Relaxed surfaces of SBa3Pd2 (Pmmn)

Miller indices refer to the conventional cell with roughly a = 4.6 Å, b = 4.4 Å, c = 18.8 Å. A slab's termination, or an adsorbate's site, needn't be the most stable one. Unless it was free, the lattice is the bulk crystal's, which may come from another functional.

A (001) slab (6 Ba, 4 Pd and 2 S atoms), relaxed in r2SCAN with the first 4 atoms held:
12
Lattice="4.4507 0 0 0 4.5981 0 0 0 31.3859" pbc="T T F"
Ba 1.113 3.449 13.862
Pd 3.338 1.15 14.653
Pd 3.338 3.449 16.356
Ba 1.113 1.15 17.133
Ba 3.338 3.449 7.84
Pd 1.113 1.15 8.793
Pd 1.113 3.449 10.341
Ba 3.338 1.15 11.186
Ba 3.338 3.449 20.223
S 1.113 1.15 20.313
Ba 1.113 1.15 23.415
S 3.338 3.449 23.375

A (001) slab (6 Ba, 4 Pd and 2 S atoms), relaxed in r2SCAN:
12
Lattice="4.4507 0 0 0 4.5981 0 0 0 31.7614" pbc="T T F"
Ba 1.113 3.449 7.813
Pd 3.338 1.15 8.753
Pd 3.338 3.449 10.327
Ba 1.113 1.15 11.16
Ba 3.338 3.449 14.242
S 1.113 1.15 14.35
S 3.338 3.449 17.411
Ba 1.113 1.15 17.519
Ba 3.338 3.449 20.601
Pd 1.113 1.15 21.435
Pd 1.113 3.449 23.008
Ba 3.338 1.15 23.948
